Relaxed surfaces of Be3Cd2Se5 (C2)

Miller indices refer to the conventional cell with roughly a = 12.1 Å, b = 5.6 Å, c = 8.5 Å, beta = 133.5°. A slab's termination, or an adsorbate's site, needn't be the most stable one. Unless it was free, the lattice is the bulk crystal's, which may come from another functional.

A (30-1) slab (18 Be, 12 Cd and 30 Se atoms), relaxed in r2SCAN+rVV10:
60
Lattice="5.5569 0 0 0 19.5141 0 0 0 24.4459" pbc="T T F"
Se 1.19 17.064 6.921
Se 0.934 5.62 7.202
Se 1.56 2.031 7.43
Se 1.575 9.143 7.363
Se 1.563 13.61 7.372
Cd 0.299 19.332 7.717
Cd 0.358 11.373 7.798
Be 0.334 15.309 7.825
Be 0.259 3.694 7.926
Be 0.279 7.523 7.975
Cd 2.697 5.716 9.128
Cd 2.665 17.239 9.106
Se 4.107 3.534 9.229
Se 3.742 11.465 9.245
Be 2.706 1.778 9.326
Be 2.705 9.449 9.258
Be 2.732 13.481 9.251
Se 4.289 15.16 9.304
Se 4.272 7.784 9.47
Se 4.004 19.484 9.518
Se 1.35 9.419 11.068
Se 0.906 17.428 11.133
Se 1.46 1.589 11.249
Cd 5.519 11.639 11.201
Se 1.537 13.739 11.194
Be 5.496 15.401 11.209
Be 5.424 19.439 11.295
Be 5.554 7.648 11.358
Cd 5.506 3.726 11.459
Se 1.381 5.911 11.456
Se 4.159 15.326 12.99
Cd 2.728 17.511 12.987
Be 2.776 13.589 13.088
Se 4.239 0.133 13.197
Be 2.645 1.797 13.151
Be 2.718 5.835 13.237
Cd 2.74 9.598 13.245
Se 3.684 3.809 13.313
Se 4.315 7.497 13.252
Se 4.128 11.817 13.378
Se 1.225 1.752 14.928
Se 1.494 13.452 14.976
Se 1.51 6.077 15.142
Be 5.484 19.458 15.12
Be 5.51 7.755 15.195
Se 0.963 9.771 15.201
Be 5.484 11.787 15.188
Se 1.328 17.703 15.217
Cd 5.444 3.997 15.34
Cd 5.476 15.52 15.317
Be 3.058 13.713 16.471
Be 3.038 17.543 16.52
Be 3.112 5.927 16.621
Cd 3.137 9.864 16.648
Cd 3.078 1.904 16.729
Se 4.339 19.205 17.016
Se 4.342 7.626 17.074
Se 4.353 12.093 17.082
Se 3.713 15.616 17.244
Se 3.968 4.172 17.525

A (10-2) slab (18 Be, 12 Cd and 30 Se atoms), relaxed in r2SCAN+rVV10:
60
Lattice="5.5569 0 0 0 19.276 0 0 0 24.5834" pbc="T T F"
Se 4.243 13.889 6.993
Se 3.709 9.566 7.217
Se 4.505 17.469 7.187
Se 4.078 5.379 7.359
Se 4.213 1.856 7.639
Cd 5.21 11.603 7.688
Cd 5.259 7.608 7.803
Be 5.271 15.569 7.85
Be 5.3 0.035 7.983
Be 5.254 3.705 8.041
Se 1.553 3.806 9.208
Be 2.876 5.661 9.216
Cd 2.944 13.484 9.245
Se 1.454 0.155 9.263
Be 2.777 1.928 9.332
Be 2.867 9.486 9.269
Cd 2.922 17.275 9.263
Se 1.648 7.575 9.507
Se 1.506 11.288 9.48
Se 1.119 15.367 9.482
Se 4.231 5.854 11.02
Se 4.429 9.53 10.997
Be 0.072 7.61 11.188
Be 0.14 11.426 11.266
Se 3.794 1.772 11.379
Cd 0.067 3.65 11.382
Se 4.418 13.308 11.451
Be 0.086 15.215 11.476
Se 4.242 16.964 11.544
Cd 0.087 19.172 11.502
Se 1.463 11.563 13.04
Cd 2.866 9.355 13.082
Be 2.864 13.312 13.107
Se 1.639 15.219 13.132
Cd 2.846 5.601 13.201
Se 1.015 7.479 13.204
Be 2.918 17.101 13.318
Be 2.851 1.641 13.395
Se 1.452 3.398 13.564
Se 1.65 18.997 13.586
Se 4.427 1.677 15.076
Se 3.897 13.16 15.102
Se 4.285 17.24 15.104
Be 5.555 7.323 15.251
Se 4.232 9.097 15.32
Cd 0.144 11.252 15.321
Cd 0.165 15.043 15.339
Be 0.088 19.041 15.315
Be 0.098 3.591 15.368
Se 4.331 5.445 15.375
Be 2.475 5.547 16.542
Be 2.522 9.216 16.6
Be 2.492 12.958 16.733
Cd 2.481 1.643 16.78
Se 1.435 7.395 16.945
Cd 2.432 16.925 16.896
Se 1.299 3.872 17.224
Se 1.727 11.058 17.397
Se 0.93 18.961 17.367
Se 1.464 14.638 17.591

A (42-3) slab (18 Be, 12 Cd and 30 Se atoms), relaxed in r2SCAN+rVV10 with the first 20 atoms held:
60
Lattice="6.8266 0 0 2.5715 15.8375 0 0 0 24.5507" pbc="T T F"
Se 3.577 11.817 11.054
Be 1.387 2.912 11.33
Cd 5.971 5.967 11.303
Be 8.227 12.32 11.346
Se 8.124 14.553 11.338
Se 1.633 5.158 11.372
Se 6.205 8.575 11.364
Cd 3.674 9.221 11.424
Be 6.113 15.505 11.372
Se 3.435 1.932 11.565
Se 6.835 2.252 12.985
Cd 4.974 12.24 13.235
Be 4.659 2.755 13.277
Se 4.556 4.988 13.269
Be 2.545 5.941 13.304
Be 7.217 9.184 13.262
Se 7.463 11.43 13.304
Se 5.208 14.848 13.296
Cd 2.677 15.493 13.356
Se 2.438 8.205 13.497
Se 8.016 15.109 7.05
Se 3.209 2.016 7.229
Se 4.084 11.983 7.321
Se 6.314 8.391 7.495
Se 1.318 5.264 7.598
Cd 8.477 12.701 7.841
Be 3.62 0 7.917
Cd 4.031 9.479 7.856
Be 1.535 3.142 7.991
Be 6.28 6.303 8.007
Se 4.603 5.476 9.098
Cd 2.613 15.529 9.229
Cd 4.543 2.867 9.334
Be 4.929 12.456 9.313
Be 2.431 6.056 9.357
Se 2.329 8.287 9.389
Be 7.116 9.195 9.407
Se 7.117 2.287 9.5
Se 5.12 14.733 9.485
Se 7.001 11.481 9.6
Se 5.866 8.485 14.939
Se 3.831 1.872 15.147
Se 1.605 5.258 15.224
Se 3.549 11.252 15.245
Be 6.174 15.478 15.241
Cd 1.305 2.653 15.276
Be 3.687 8.98 15.257
Be 8.352 12.209 15.335
Cd 5.892 5.885 15.377
Se 8.254 14.516 15.454
Be 2.86 15.664 16.632
Be 4.996 2.815 16.704
Be 3.032 5.985 16.681
Cd 7.621 9.166 16.731
Cd 5.192 12.522 16.779
Se 4.895 15.052 17.025
Se 3.079 8.079 17.207
Se 7.525 11.656 17.32
Se 6.782 1.824 17.369
Se 4.676 4.823 17.453

A (221) slab (18 Be, 12 Cd and 30 Se atoms), relaxed in r2SCAN+rVV10 with the first 20 atoms held:
60
Lattice="6.6388 0 0 1.7117 15.9614 0 0 0 24.7894" pbc="T T F"
Se 5.414 8.478 11.132
Se 3.086 2.497 11.226
Be 0.963 3.184 11.356
Cd 3.054 9.583 11.443
Se 2.883 12.196 11.425
Be 5.349 6.255 11.488
Be 7.311 12.728 11.457
Cd 4.938 15.859 11.454
Se 7.385 14.945 11.645
Se 0.807 5.437 11.686
Se 6.715 2.073 13.103
Se 6.098 12.053 13.197
Be 3.975 12.741 13.327
Cd 4.355 3.178 13.414
Se 4.184 5.791 13.396
Be 1.973 6.323 13.428
Cd 6.239 9.454 13.425
Be 1.722 15.811 13.459
Se 2.047 8.54 13.616
Se 3.82 14.994 13.657
Se 1.144 5.238 7.071
Se 7.066 15.405 7.06
Se 5.231 9.073 7.443
Se 3.215 11.924 7.53
Se 3.23 2.361 7.634
Cd 5.674 6.554 7.769
Cd 7.517 12.99 7.829
Be 3.559 0.218 7.924
Be 1.297 3.317 8.008
Be 3.295 9.843 7.995
Se 1.776 8.887 9.194
Se 4.048 14.915 9.187
Be 6.28 9.594 9.336
Cd 8.272 15.949 9.345
Be 4.273 3.173 9.445
Cd 1.912 6.248 9.398
Se 6.494 2.602 9.499
Be 4.038 12.663 9.453
Se 4.357 5.381 9.688
Se 6.14 11.848 9.719
Se 3.034 11.639 15.032
Se 0.768 5.627 15.16
Cd 0.853 3.042 15.446
Be 5.281 6.302 15.355
Se 7.163 15.289 15.356
Be 3.014 9.431 15.459
Cd 7.289 12.643 15.494
Be 4.934 15.878 15.485
Se 3.307 2.15 15.556
Se 5.126 8.586 15.666
Be 0.139 0.212 16.843
Be 4.652 3.159 16.89
Be 6.563 9.673 16.921
Cd 2.365 6.558 16.977
Cd 4.189 12.864 17.003
Se 4.587 5.303 17.239
Se 1.946 9.055 17.376
Se 3.816 15.375 17.364
Se 6.39 2.168 17.665
Se 6.335 11.653 17.732
